Relaxed structures: P-42m AgIn5Se8(001) on I-42m Cu2CdGeSe4(001)

2 cells of AgIn5Se8(001) on 2 of Cu2CdGeSe4(001), with [100] along [100]; the film is strained by −0.9% and −0.9% in the plane and +1.3% along its normal. The learned potential PET-MAD placed the film on the substrate, for up to three pairs of terminations. DFT then relaxed up to 6 Å on each side of the interface, with the rest of the substrate held and the rest of the film rigid, and the same atoms of each slab alone.

The interface (4 Ag, 8 Cd, 16 Cu, 8 Ge, 20 In and 64 Se atoms), relaxed in r2SCAN+rVV10:
120
Lattice="5.754 0 0 0 11.5081 0 0 0 57.6" pbc="T T F"
Cu 2.879 0.012 7.084
Se 4.601 1.435 7.139
Se 1.166 4.33 7.137
Cu 2.879 5.766 7.084
Se 4.601 7.189 7.139
Se 1.166 10.084 7.137
Cd 2.874 2.876 8.592
Cd 2.874 8.63 8.592
Ge 5.753 5.752 8.665
Ge 5.753 11.506 8.665
Se 1.338 1.329 10.153
Se 4.413 4.424 10.153
Se 1.338 7.083 10.153
Se 4.413 10.178 10.153
Cu 2.877 0 11.403
Cu 0 2.877 11.403
Cu 2.877 5.754 11.403
Cu 0 8.631 11.403
Se 4.204 1.55 12.666
Se 1.55 4.204 12.666
Se 4.204 7.304 12.666
Se 1.55 9.958 12.666
Cd 0 0 14.162
Ge 2.877 2.877 14.162
Cd 0 5.754 14.162
Ge 2.877 8.631 14.162
Se 1.55 1.55 15.658
Se 4.204 4.204 15.658
Se 1.55 7.304 15.658
Se 4.204 9.958 15.658
Cu 2.877 0 16.921
Cu 0 2.877 16.921
Cu 2.877 5.754 16.921
Cu 0 8.631 16.921
Se 4.427 1.327 18.185
Se 1.327 4.427 18.185
Se 4.427 7.081 18.185
Se 1.327 10.181 18.185
Ge 0 0 19.681
Cd 2.877 2.877 19.681
Ge 0 5.754 19.681
Cd 2.877 8.631 19.681
Se 1.327 1.327 21.177
Se 4.427 4.427 21.177
Se 1.327 7.081 21.177
Se 4.427 10.181 21.177
Cu 2.877 0 22.436
Cu 5.746 2.87 22.446
Cu 2.878 5.755 22.426
Cu 0.01 8.639 22.446
Se 4.213 1.527 23.702
Se 1.582 4.179 23.681
Se 4.174 7.33 23.681
Se 1.543 9.982 23.703
Cd 0.001 5.755 25.083
Ge 2.851 2.813 25.2
Ge 2.904 8.695 25.201
Cd 0 0 25.254
Se 4.327 4.109 26.589
Se 1.427 7.401 26.591
Se 1.673 1.431 26.732
Se 4.081 10.078 26.733
Cu 5.738 2.648 27.851
Cu 0.017 8.863 27.854
Ag 2.877 5.753 27.973
Se 4.258 1.306 29.215
Se 1.498 10.206 29.213
Se 1.267 4.176 29.33
Se 4.487 7.333 29.329
In 0.002 0.002 30.824
In 2.916 2.816 30.777
In 2.841 8.698 30.775
In 0.002 5.756 30.908
Se 1.579 1.303 32.515
Se 4.133 4.428 32.511
Se 1.625 7.085 32.51
Se 4.179 10.209 32.514
In 0.002 2.879 33.859
In 0.002 8.633 33.859
Se 4.165 1.289 35.181
Se 1.592 4.471 35.18
Se 4.165 7.043 35.181
Se 1.592 10.225 35.18
In 0.002 0.002 36.878
In 2.878 2.881 36.876
In 0.002 5.756 36.878
In 2.878 8.635 36.876
Se 1.294 1.589 38.408
Se 4.465 4.169 38.409
Se 1.294 7.343 38.408
Se 4.465 9.923 38.409
Ag 2.879 0.003 39.797
Ag 2.879 5.757 39.797
Se 4.466 1.591 41.181
Se 1.291 4.168 41.18
Se 4.466 7.346 41.181
Se 1.291 9.922 41.18
In 0.001 0.002 42.71
In 2.879 2.88 42.713
In 0.001 5.756 42.71
In 2.879 8.634 42.713
Se 1.581 1.298 44.406
Se 4.177 4.461 44.409
Se 1.581 7.052 44.406
Se 4.177 10.215 44.409
In 0.002 2.879 45.746
In 0.002 8.633 45.746
Se 4.141 1.319 47.091
Se 1.551 4.487 47.063
Se 4.2 7.03 47.062
Se 1.614 10.2 47.087
In 0.005 0.007 48.737
In 2.896 2.992 48.778
In 0 5.76 48.829
In 2.865 8.532 48.777
Se 1.151 1.741 50.292
Se 1.442 7.189 50.348
Se 4.606 9.784 50.293
Se 4.306 4.344 50.353
Ag 2.877 0.008 50.493

The strained slab of P-42m AgIn5Se8(001) alone (4 Ag, 20 In and 32 Se atoms), relaxed in r2SCAN+rVV10:
56
Lattice="5.754 0 0 0 11.5081 0 0 0 34.56" pbc="T T F"
Ag 2.873 5.756 6.581
Se 4.305 1.418 6.728
Se 1.449 10.087 6.729
Se 1.151 4.021 6.788
Se 4.604 7.484 6.79
In 0.001 0.002 8.251
In 2.896 2.772 8.305
In -0.001 5.754 8.346
In 2.863 8.741 8.306
Se 1.552 1.275 10.017
Se 4.143 4.44 9.993
Se 1.613 7.071 9.992
Se 4.206 10.237 10.018
In 0.001 2.878 11.345
In 0.001 8.632 11.345
Se 4.164 1.288 12.667
Se 1.591 4.47 12.665
Se 4.164 7.042 12.667
Se 1.591 10.224 12.665
In 0.001 0.001 14.363
In 2.878 2.88 14.362
In 0.001 5.755 14.363
In 2.878 8.634 14.362
Se 1.293 1.589 15.894
Se 4.464 4.169 15.895
Se 1.293 7.343 15.894
Se 4.464 9.923 15.895
Ag 2.878 0.002 17.283
Ag 2.878 5.756 17.283
Se 4.465 1.591 18.666
Se 1.29 4.167 18.666
Se 4.465 7.345 18.666
Se 1.29 9.921 18.666
In 0.001 0.002 20.196
In 2.878 2.88 20.199
In 0.001 5.756 20.196
In 2.878 8.634 20.199
Se 1.58 1.298 21.892
Se 4.176 4.46 21.894
Se 1.58 7.052 21.892
Se 4.176 10.214 21.894
In 0.001 2.878 23.232
In 0.001 8.632 23.232
Se 1.551 4.487 24.549
Se 4.199 7.03 24.547
Se 4.14 1.319 24.577
Se 1.613 10.199 24.572
In 0.004 0.006 26.222
In 2.896 2.992 26.264
In 0 5.759 26.314
In 2.865 8.531 26.262
Se 1.151 1.74 27.777
Se 4.305 4.343 27.839
Se 1.441 7.188 27.834
Se 4.605 9.784 27.779
Ag 2.877 0.008 27.979
